Relaxed structures from a DFT study of these cases:
- the reaction RuCp2 → C10H9Ru* + H* (by C-H scission, on the surface's metal atoms; RuCp2 = bis(cyclopentadienyl)ruthenium) on bare TiN(100)
- the reaction RuCp2 → Ru(C5H5)* + C5H5* (RuCp2 = bis(cyclopentadienyl)ruthenium) on bare TiN(100)
- bis(cyclopentadienyl)ruthenium adsorbed on bare TiN(100)
- the reaction RuCp2 → C10H9Ru* + H* (by C-H scission, with the H going to the surface's N; RuCp2 = bis(cyclopentadienyl)ruthenium) on bare TiN(100)

They can include metastable forms and reference structures, such as a clean host or a free molecule. Learned potentials proposed many of the starting structures, and made any amorphous part.

A slab (C10H10N52RuTi52), relaxed in r2SCAN+rVV10 with the first 52 atoms held:
125
Lattice="10.77 0 0 0 10.77 0 0 0 27.5" pbc="T T F"
N 0 0 6
Ti 2.071 0.414 6
N 4.142 0.828 6
Ti 6.214 1.243 6
N 8.285 1.657 6
Ti 10.356 2.071 6
N 1.657 2.485 6
Ti 3.728 2.9 6
N 5.799 3.314 6
Ti 7.87 3.728 6
N 9.942 4.142 6
Ti 1.243 4.557 6
N 3.314 4.971 6
Ti 5.385 5.385 6
N 7.456 5.799 6
Ti 9.527 6.214 6
N 0.828 6.628 6
Ti 2.9 7.042 6
N 4.971 7.456 6
Ti 7.042 7.87 6
N 9.113 8.285 6
Ti 0.414 8.699 6
N 2.485 9.113 6
Ti 4.557 9.527 6
N 6.628 9.942 6
Ti 8.699 10.356 6
Ti 0 0 8.112
N 2.071 0.414 8.112
Ti 4.142 0.828 8.112
N 6.214 1.243 8.112
Ti 8.285 1.657 8.112
N 10.356 2.071 8.112
Ti 1.657 2.485 8.112
N 3.728 2.9 8.112
Ti 5.799 3.314 8.112
N 7.87 3.728 8.112
Ti 9.942 4.142 8.112
N 1.243 4.557 8.112
Ti 3.314 4.971 8.112
N 5.385 5.385 8.112
Ti 7.456 5.799 8.112
N 9.527 6.214 8.112
Ti 0.828 6.628 8.112
N 2.9 7.042 8.112
Ti 4.971 7.456 8.112
N 7.042 7.87 8.112
Ti 9.113 8.285 8.112
N 0.414 8.699 8.112
Ti 2.485 9.113 8.112
N 4.557 9.527 8.112
Ti 6.628 9.942 8.112
N 8.699 10.356 8.112
N 0 0.001 10.24
Ti 2.069 0.413 10.232
N 4.142 0.828 10.242
Ti 6.214 1.243 10.227
N 8.285 1.657 10.242
Ti 10.357 2.069 10.229
N 1.657 2.485 10.243
Ti 3.727 2.899 10.228
N 5.799 3.314 10.242
Ti 7.871 3.73 10.226
N 9.941 4.143 10.243
Ti 1.242 4.557 10.229
N 3.313 4.971 10.243
Ti 5.383 5.386 10.227
N 7.456 5.8 10.243
Ti 9.527 6.218 10.232
N 0.828 6.627 10.24
Ti 2.898 7.042 10.231
N 4.971 7.457 10.243
Ti 7.046 7.871 10.232
N 9.113 8.285 10.24
Ti 0.411 8.699 10.218
N 2.486 9.113 10.24
Ti 4.557 9.527 10.226
N 6.628 9.942 10.242
Ti 8.701 10.352 10.232
Ti 4.142 0.827 12.237
Ti 8.285 1.659 12.235
Ti 1.655 2.484 12.239
Ti 5.798 3.314 12.237
Ti 9.942 4.143 12.237
Ti 3.311 4.971 12.238
Ti 7.455 5.8 12.238
Ti 0.828 6.633 12.24
Ti 4.97 7.458 12.239
Ti 2.482 9.113 12.237
Ti 6.628 9.942 12.237
Ti 0.001 10.764 12.243
Ti 9.121 8.286 12.252
N 0.418 8.699 12.328
N 2.072 0.414 12.396
N 6.213 1.244 12.394
N 10.354 2.072 12.4
N 3.728 2.9 12.395
N 7.869 3.728 12.394
N 1.242 4.555 12.398
N 5.384 5.385 12.394
N 9.526 6.21 12.388
N 2.9 7.043 12.397
N 7.04 7.87 12.401
N 4.557 9.528 12.395
N 8.696 10.359 12.384
H 8.604 8.331 15.072
C 9.668 8.501 15.177
H 9.82 10.739 15.199
H 10.506 6.424 15.271
C 10.677 7.491 15.296
C 10.313 9.779 15.255
C 1.17 8.143 15.444
C 0.947 9.555 15.418
H 2.127 7.653 15.543
H 1.704 10.321 15.495
Ru 10.646 8.693 17.116
H 8.169 8.393 18.64
C 9.231 8.534 18.768
C 9.907 9.789 18.848
H 9.444 10.763 18.794
H 10.011 6.438 18.865
C 10.207 7.499 18.886
C 0.717 8.114 19.04
C 0.531 9.53 19.017
H 1.308 10.273 19.114
H 1.658 7.599 19.157

A slab (C10H10N52RuTi52), relaxed in r2SCAN+rVV10 with the first 52 atoms held:
125
Lattice="10.77 0 0 0 10.77 0 0 0 27.5" pbc="T T F"
N 0 0 6
Ti 2.071 0.414 6
N 4.142 0.828 6
Ti 6.214 1.243 6
N 8.285 1.657 6
Ti 10.356 2.071 6
N 1.657 2.485 6
Ti 3.728 2.9 6
N 5.799 3.314 6
Ti 7.87 3.728 6
N 9.942 4.142 6
Ti 1.243 4.557 6
N 3.314 4.971 6
Ti 5.385 5.385 6
N 7.456 5.799 6
Ti 9.527 6.214 6
N 0.828 6.628 6
Ti 2.9 7.042 6
N 4.971 7.456 6
Ti 7.042 7.87 6
N 9.113 8.285 6
Ti 0.414 8.699 6
N 2.485 9.113 6
Ti 4.557 9.527 6
N 6.628 9.942 6
Ti 8.699 10.356 6
Ti 0 0 8.112
N 2.071 0.414 8.112
Ti 4.142 0.828 8.112
N 6.214 1.243 8.112
Ti 8.285 1.657 8.112
N 10.356 2.071 8.112
Ti 1.657 2.485 8.112
N 3.728 2.9 8.112
Ti 5.799 3.314 8.112
N 7.87 3.728 8.112
Ti 9.942 4.142 8.112
N 1.243 4.557 8.112
Ti 3.314 4.971 8.112
N 5.385 5.385 8.112
Ti 7.456 5.799 8.112
N 9.527 6.214 8.112
Ti 0.828 6.628 8.112
N 2.9 7.042 8.112
Ti 4.971 7.456 8.112
N 7.042 7.87 8.112
Ti 9.113 8.285 8.112
N 0.414 8.699 8.112
Ti 2.485 9.113 8.112
N 4.557 9.527 8.112
Ti 6.628 9.942 8.112
N 8.699 10.356 8.112
N 0.001 0 10.243
Ti 2.072 0.413 10.231
N 4.142 0.828 10.242
Ti 6.213 1.242 10.226
N 8.285 1.657 10.242
Ti 10.357 2.072 10.228
N 1.657 2.486 10.243
Ti 3.728 2.9 10.227
N 5.799 3.314 10.242
Ti 7.87 3.729 10.228
N 9.941 4.143 10.242
Ti 1.243 4.558 10.231
N 3.314 4.97 10.24
Ti 5.384 5.388 10.233
N 7.455 5.8 10.243
Ti 9.526 6.214 10.228
N 0.828 6.628 10.24
Ti 2.901 7.043 10.217
N 4.971 7.456 10.24
Ti 7.039 7.87 10.231
N 9.113 8.285 10.243
Ti 0.417 8.699 10.232
N 2.485 9.114 10.24
Ti 4.555 9.524 10.232
N 6.628 9.941 10.242
Ti 8.701 10.355 10.227
Ti 0.002 0 12.239
Ti 4.142 0.829 12.237
Ti 8.285 1.657 12.237
Ti 1.659 2.487 12.239
Ti 5.798 3.313 12.237
Ti 9.941 4.144 12.238
Ti 3.313 4.976 12.239
Ti 7.455 5.801 12.239
Ti 0.833 6.628 12.238
Ti 4.963 7.455 12.248
Ti 9.115 8.284 12.238
Ti 2.486 9.106 12.245
Ti 6.628 9.941 12.236
N 2.897 7.04 12.326
N 2.072 0.416 12.4
N 6.214 1.243 12.394
N 10.356 2.072 12.395
N 3.729 2.899 12.397
N 7.871 3.728 12.395
N 1.242 4.557 12.396
N 5.386 5.383 12.39
N 9.526 6.213 12.397
N 7.043 7.872 12.401
N 0.413 8.699 12.395
N 4.559 9.531 12.384
N 8.7 10.357 12.394
H 5.241 8.006 15.132
C 4.233 7.62 15.209
C 3.034 8.403 15.245
H 2.981 9.482 15.192
H 4.544 5.403 15.312
C 3.863 6.241 15.318
C 2.438 6.172 15.418
C 1.926 7.507 15.373
H 0.885 7.794 15.418
H 1.85 5.27 15.499
Ru 3.224 7.297 17.114
H 5.46 8.282 18.715
C 4.469 7.868 18.809
H 3.159 9.684 18.799
H 4.849 5.663 18.906
C 4.145 6.48 18.909
C 3.25 8.61 18.853
C 2.724 6.366 19.016
C 2.171 7.682 18.981
H 1.124 7.932 19.043
H 2.168 5.446 19.109

A slab (C10H10N52RuTi52), relaxed in r2SCAN+rVV10 with the first 52 atoms held:
125
Lattice="10.77 0 0 0 10.77 0 0 0 27.5" pbc="T T F"
N 0 0 6
Ti 2.071 0.414 6
N 4.142 0.828 6
Ti 6.214 1.243 6
N 8.285 1.657 6
Ti 10.356 2.071 6
N 1.657 2.485 6
Ti 3.728 2.9 6
N 5.799 3.314 6
Ti 7.87 3.728 6
N 9.942 4.142 6
Ti 1.243 4.557 6
N 3.314 4.971 6
Ti 5.385 5.385 6
N 7.456 5.799 6
Ti 9.527 6.214 6
N 0.828 6.628 6
Ti 2.9 7.042 6
N 4.971 7.456 6
Ti 7.042 7.87 6
N 9.113 8.285 6
Ti 0.414 8.699 6
N 2.485 9.113 6
Ti 4.557 9.527 6
N 6.628 9.942 6
Ti 8.699 10.356 6
Ti 0 0 8.112
N 2.071 0.414 8.112
Ti 4.142 0.828 8.112
N 6.214 1.243 8.112
Ti 8.285 1.657 8.112
N 10.356 2.071 8.112
Ti 1.657 2.485 8.112
N 3.728 2.9 8.112
Ti 5.799 3.314 8.112
N 7.87 3.728 8.112
Ti 9.942 4.142 8.112
N 1.243 4.557 8.112
Ti 3.314 4.971 8.112
N 5.385 5.385 8.112
Ti 7.456 5.799 8.112
N 9.527 6.214 8.112
Ti 0.828 6.628 8.112
N 2.9 7.042 8.112
Ti 4.971 7.456 8.112
N 7.042 7.87 8.112
Ti 9.113 8.285 8.112
N 0.414 8.699 8.112
Ti 2.485 9.113 8.112
N 4.557 9.527 8.112
Ti 6.628 9.942 8.112
N 8.699 10.356 8.112
N 0 0 10.242
Ti 2.072 0.414 10.228
N 4.142 0.828 10.242
Ti 6.213 1.242 10.228
N 8.284 1.657 10.24
Ti 10.356 2.071 10.228
N 1.657 2.485 10.242
Ti 3.728 2.899 10.228
N 5.799 3.314 10.242
Ti 7.87 3.729 10.226
N 9.941 4.142 10.242
Ti 1.243 4.557 10.229
N 3.314 4.97 10.242
Ti 5.384 5.385 10.227
N 7.456 5.8 10.243
Ti 9.528 6.215 10.231
N 0.829 6.627 10.239
Ti 2.898 7.041 10.227
N 4.971 7.456 10.242
Ti 7.044 7.872 10.231
N 9.113 8.285 10.243
Ti 0.413 8.697 10.23
N 2.486 9.113 10.24
Ti 4.558 9.527 10.227
N 6.627 9.942 10.239
Ti 8.698 10.354 10.229
Ti 0.001 0.001 12.238
Ti 4.142 0.828 12.239
Ti 8.282 1.66 12.234
Ti 1.657 2.484 12.239
Ti 5.799 3.313 12.238
Ti 9.942 4.139 12.237
Ti 3.314 4.97 12.239
Ti 7.454 5.797 12.239
Ti 0.833 6.626 12.238
Ti 4.968 7.456 12.237
Ti 9.115 8.288 12.247
Ti 2.489 9.113 12.235
Ti 6.625 9.946 12.237
N 2.071 0.413 12.395
N 6.213 1.244 12.391
N 10.355 2.07 12.396
N 3.728 2.899 12.392
N 7.87 3.728 12.392
N 1.243 4.555 12.392
N 5.385 5.385 12.393
N 9.527 6.211 12.387
N 2.901 7.042 12.391
N 7.04 7.869 12.387
N 0.415 8.699 12.383
N 4.556 9.527 12.391
N 8.698 10.357 12.381
H 10.193 6.659 14.71
H 7.184 8.756 14.688
H 8.721 0.2 14.928
H 0.953 8.877 14.938
C 10.508 7.131 15.632
C 7.502 9.223 15.612
C 8.319 10.39 15.745
C 0.545 8.306 15.759
Ru 9.354 8.69 16.637
C 10.164 6.689 16.946
C 7.194 8.749 16.923
C 0.7 8.586 17.15
C 8.513 10.636 17.138
H 9.563 5.826 17.187
H 6.591 7.885 17.159
H 9.084 0.676 17.564
H 1.258 9.408 17.571
C 10.758 7.588 17.884
C 7.819 9.621 17.866
H 7.773 9.531 18.94
H 10.684 7.524 18.958

A slab (C10H10N52RuTi52), relaxed in r2SCAN+rVV10 with the first 52 atoms held:
125
Lattice="10.77 0 0 0 10.77 0 0 0 27.5" pbc="T T F"
N 0 0 6
Ti 2.071 0.414 6
N 4.142 0.828 6
Ti 6.214 1.243 6
N 8.285 1.657 6
Ti 10.356 2.071 6
N 1.657 2.485 6
Ti 3.728 2.9 6
N 5.799 3.314 6
Ti 7.87 3.728 6
N 9.942 4.142 6
Ti 1.243 4.557 6
N 3.314 4.971 6
Ti 5.385 5.385 6
N 7.456 5.799 6
Ti 9.527 6.214 6
N 0.828 6.628 6
Ti 2.9 7.042 6
N 4.971 7.456 6
Ti 7.042 7.87 6
N 9.113 8.285 6
Ti 0.414 8.699 6
N 2.485 9.113 6
Ti 4.557 9.527 6
N 6.628 9.942 6
Ti 8.699 10.356 6
Ti 0 0 8.112
N 2.071 0.414 8.112
Ti 4.142 0.828 8.112
N 6.214 1.243 8.112
Ti 8.285 1.657 8.112
N 10.356 2.071 8.112
Ti 1.657 2.485 8.112
N 3.728 2.9 8.112
Ti 5.799 3.314 8.112
N 7.87 3.728 8.112
Ti 9.942 4.142 8.112
N 1.243 4.557 8.112
Ti 3.314 4.971 8.112
N 5.385 5.385 8.112
Ti 7.456 5.799 8.112
N 9.527 6.214 8.112
Ti 0.828 6.628 8.112
N 2.9 7.042 8.112
Ti 4.971 7.456 8.112
N 7.042 7.87 8.112
Ti 9.113 8.285 8.112
N 0.414 8.699 8.112
Ti 2.485 9.113 8.112
N 4.557 9.527 8.112
Ti 6.628 9.942 8.112
N 8.699 10.356 8.112
N 0 0 10.242
Ti 2.071 0.415 10.226
N 4.142 0.829 10.242
Ti 6.213 1.245 10.232
N 8.283 1.657 10.243
Ti 10.353 2.072 10.227
N 1.657 2.486 10.242
Ti 3.731 2.903 10.232
N 5.799 3.313 10.24
Ti 7.867 3.728 10.232
N 9.942 4.142 10.243
Ti 1.246 4.558 10.231
N 3.314 4.971 10.24
Ti 5.384 5.383 10.219
N 7.457 5.799 10.24
Ti 9.528 6.213 10.228
N 0.829 6.627 10.243
Ti 2.901 7.039 10.233
N 4.971 7.456 10.24
Ti 7.042 7.869 10.231
N 9.113 8.284 10.243
Ti 0.415 8.698 10.228
N 2.486 9.113 10.242
Ti 4.557 9.527 10.226
N 6.627 9.942 10.243
Ti 8.698 10.355 10.228
Ti 0 0 12.237
Ti 4.142 0.828 12.236
Ti 8.282 1.657 12.239
Ti 1.656 2.485 12.236
Ti 5.798 3.322 12.248
Ti 9.941 4.143 12.238
Ti 3.322 4.972 12.248
Ti 7.452 5.799 12.238
Ti 0.83 6.626 12.239
Ti 4.972 7.453 12.238
Ti 9.113 8.283 12.238
Ti 2.486 9.113 12.237
Ti 6.626 9.94 12.239
N 5.388 5.389 12.328
N 2.07 0.414 12.394
N 6.213 1.241 12.401
N 10.355 2.07 12.394
N 3.725 2.895 12.38
N 7.872 3.729 12.393
N 1.242 4.555 12.401
N 9.529 6.214 12.397
N 2.9 7.044 12.393
N 7.042 7.87 12.397
N 0.414 8.699 12.395
N 4.556 9.528 12.396
N 8.699 10.355 12.395
H 5.281 2.83 15.108
H 3.045 4.348 15.107
C 5.246 3.908 15.198
C 4.06 4.714 15.197
H 7.406 4.473 15.395
C 6.37 4.779 15.362
C 4.455 6.08 15.36
H 3.788 6.929 15.393
C 5.88 6.119 15.463
H 6.483 7.007 15.582
Ru 5.075 4.934 17.112
H 3.703 2.836 18.606
C 4.287 3.733 18.747
H 6.389 2.963 18.818
H 2.735 5.346 18.805
C 5.71 3.8 18.86
C 3.774 5.062 18.853
C 6.075 5.169 19.036
C 4.879 5.949 19.031
H 4.82 7.021 19.142
H 7.079 5.548 19.151

A slab (C10H10N52RuTi52), relaxed in r2SCAN+rVV10 with the first 52 atoms held:
125
Lattice="10.77 0 0 0 10.77 0 0 0 27.5" pbc="T T F"
N 0 0 6
Ti 2.071 0.414 6
N 4.142 0.828 6
Ti 6.214 1.243 6
N 8.285 1.657 6
Ti 10.356 2.071 6
N 1.657 2.485 6
Ti 3.728 2.9 6
N 5.799 3.314 6
Ti 7.87 3.728 6
N 9.942 4.142 6
Ti 1.243 4.557 6
N 3.314 4.971 6
Ti 5.385 5.385 6
N 7.456 5.799 6
Ti 9.527 6.214 6
N 0.828 6.628 6
Ti 2.9 7.042 6
N 4.971 7.456 6
Ti 7.042 7.87 6
N 9.113 8.285 6
Ti 0.414 8.699 6
N 2.485 9.113 6
Ti 4.557 9.527 6
N 6.628 9.942 6
Ti 8.699 10.356 6
Ti 0 0 8.112
N 2.071 0.414 8.112
Ti 4.142 0.828 8.112
N 6.214 1.243 8.112
Ti 8.285 1.657 8.112
N 10.356 2.071 8.112
Ti 1.657 2.485 8.112
N 3.728 2.9 8.112
Ti 5.799 3.314 8.112
N 7.87 3.728 8.112
Ti 9.942 4.142 8.112
N 1.243 4.557 8.112
Ti 3.314 4.971 8.112
N 5.385 5.385 8.112
Ti 7.456 5.799 8.112
N 9.527 6.214 8.112
Ti 0.828 6.628 8.112
N 2.9 7.042 8.112
Ti 4.971 7.456 8.112
N 7.042 7.87 8.112
Ti 9.113 8.285 8.112
N 0.414 8.699 8.112
Ti 2.485 9.113 8.112
N 4.557 9.527 8.112
Ti 6.628 9.942 8.112
N 8.699 10.356 8.112
N -0.001 0 10.243
Ti 2.071 0.415 10.226
N 4.142 0.828 10.24
Ti 6.216 1.243 10.218
N 8.285 1.657 10.24
Ti 10.352 2.071 10.233
N 1.657 2.485 10.243
Ti 3.73 2.9 10.231
N 5.799 3.315 10.24
Ti 7.869 3.724 10.232
N 9.942 4.142 10.243
Ti 1.244 4.556 10.227
N 3.315 4.971 10.242
Ti 5.386 5.385 10.229
N 7.456 5.799 10.243
Ti 9.527 6.211 10.226
N 0.829 6.628 10.242
Ti 2.901 7.042 10.228
N 4.971 7.457 10.243
Ti 7.041 7.872 10.229
N 9.112 8.285 10.242
Ti 0.414 8.699 10.227
N 2.486 9.114 10.242
Ti 4.558 9.528 10.232
N 6.628 9.941 10.24
Ti 8.696 10.36 10.232
Ti 0 0.001 12.238
Ti 4.145 0.829 12.237
Ti 1.658 2.485 12.238
Ti 5.8 3.309 12.241
Ti 9.942 4.142 12.238
Ti 3.316 4.971 12.238
Ti 7.455 5.799 12.237
Ti 0.829 6.628 12.237
Ti 4.973 7.458 12.239
Ti 9.113 8.283 12.235
Ti 2.485 9.114 12.238
Ti 6.626 9.948 12.243
N 6.209 1.242 12.329
Ti 8.276 1.655 12.252
N 2.07 0.414 12.395
N 10.358 2.072 12.402
N 3.728 2.899 12.398
N 7.871 3.732 12.387
N 1.243 4.557 12.394
N 5.385 5.386 12.399
N 9.528 6.213 12.394
N 2.9 7.042 12.395
N 7.043 7.87 12.399
N 0.414 8.698 12.395
N 4.555 9.528 12.396
N 8.702 10.353 12.383
H 8.753 1.891 15.062
C 7.722 1.58 15.173
H 7.87 10.114 15.199
C 7.254 0.228 15.258
C 6.587 2.448 15.293
H 6.614 3.528 15.265
C 5.833 0.263 15.425
C 5.423 1.633 15.448
H 5.184 10.174 15.507
H 4.409 1.991 15.551
Ru 6.785 1.267 17.115
H 9.183 1.979 18.626
C 7.707 0.309 18.84
C 8.161 1.661 18.759
H 8.326 10.198 18.781
C 7.026 2.518 18.884
H 7.04 3.596 18.867
C 6.289 0.331 19.016
C 5.868 1.696 19.044
H 5.65 10.238 19.115
H 4.855 2.044 19.17

A slab (C10H10N52RuTi52), relaxed in r2SCAN+rVV10 with the first 52 atoms held:
125
Lattice="10.77 0 0 0 10.77 0 0 0 27.5" pbc="T T F"
N 0 0 6
Ti 2.071 0.414 6
N 4.142 0.828 6
Ti 6.213 1.243 6
N 8.285 1.657 6
Ti 10.356 2.071 6
N 1.657 2.485 6
Ti 3.728 2.9 6
N 5.799 3.314 6
Ti 7.87 3.728 6
N 9.941 4.142 6
Ti 1.243 4.557 6
N 3.314 4.971 6
Ti 5.385 5.385 6
N 7.456 5.799 6
Ti 9.527 6.213 6
N 0.828 6.628 6
Ti 2.9 7.042 6
N 4.971 7.456 6
Ti 7.042 7.87 6
N 9.113 8.285 6
Ti 0.414 8.699 6
N 2.485 9.113 6
Ti 4.557 9.527 6
N 6.628 9.941 6
Ti 8.699 10.356 6
Ti 0 0 8.112
N 2.071 0.414 8.112
Ti 4.142 0.828 8.112
N 6.213 1.243 8.112
Ti 8.285 1.657 8.112
N 10.356 2.071 8.112
Ti 1.657 2.485 8.112
N 3.728 2.9 8.112
Ti 5.799 3.314 8.112
N 7.87 3.728 8.112
Ti 9.941 4.142 8.112
N 1.243 4.557 8.112
Ti 3.314 4.971 8.112
N 5.385 5.385 8.112
Ti 7.456 5.799 8.112
N 9.527 6.213 8.112
Ti 0.828 6.628 8.112
N 2.9 7.042 8.112
Ti 4.971 7.456 8.112
N 7.042 7.87 8.112
Ti 9.113 8.285 8.112
N 0.414 8.699 8.112
Ti 2.485 9.113 8.112
N 4.557 9.527 8.112
Ti 6.628 9.941 8.112
N 8.699 10.356 8.112
N 0 0.001 10.236
Ti 2.07 0.418 10.222
N 4.142 0.827 10.24
Ti 6.212 1.247 10.227
N 8.284 1.658 10.237
Ti 10.355 2.072 10.222
N 1.659 2.49 10.241
Ti 3.735 2.919 10.232
N 5.799 3.317 10.245
Ti 7.86 3.736 10.238
N 9.939 4.144 10.241
Ti 1.24 4.56 10.216
Ti 5.383 5.396 10.228
Ti 9.526 6.215 10.216
N 0.832 6.631 10.241
Ti 2.921 7.034 10.237
Ti 7.023 7.852 10.23
N 9.109 8.284 10.24
Ti 0.417 8.7 10.22
N 2.487 9.111 10.237
Ti 4.561 9.506 10.215
N 6.629 9.938 10.236
Ti 8.7 10.354 10.222
N 3.313 4.973 10.275
N 7.456 5.798 10.275
N 4.971 7.449 10.276
Ti 0.002 0.002 12.233
Ti 4.13 0.837 12.225
Ti 8.298 1.653 12.229
Ti 1.653 2.484 12.234
Ti 9.942 4.14 12.236
Ti 0.815 6.635 12.233
Ti 9.122 8.297 12.23
Ti 2.479 9.116 12.226
Ti 6.63 9.947 12.228
Ti 5.816 3.264 12.269
Ti 3.278 4.976 12.325
N 5.388 5.375 12.267
Ti 7.489 5.814 12.323
N 7.061 7.895 12.336
N 4.549 9.543 12.32
N 2.072 0.417 12.391
N 6.215 1.233 12.39
N 10.357 2.07 12.39
N 3.72 2.885 12.366
N 7.885 3.718 12.375
N 1.244 4.559 12.403
N 9.523 6.215 12.405
N 2.866 7.064 12.353
N 0.414 8.702 12.387
N 8.705 10.355 12.384
Ti 4.977 7.404 12.451
H 4.804 8.417 14.064
Ru 5.337 5.516 14.294
H 6.05 2.479 14.461
C 5.093 7.638 14.826
C 5.779 3.399 14.972
H 7.268 8.256 15.038
H 3.551 3.229 15.125
C 4.455 3.749 15.401
H 7.78 4.252 15.523
C 6.29 8.211 15.498
C 6.705 4.288 15.612
H 2.987 7.554 15.655
C 4.019 7.822 15.836
C 4.562 4.85 16.283
C 5.953 5.187 16.405
C 5.953 8.624 16.748
H 3.751 5.346 16.788
H 6.347 6 16.993
C 4.54 8.381 16.959
H 6.623 9.054 17.481
H 3.999 8.617 17.866
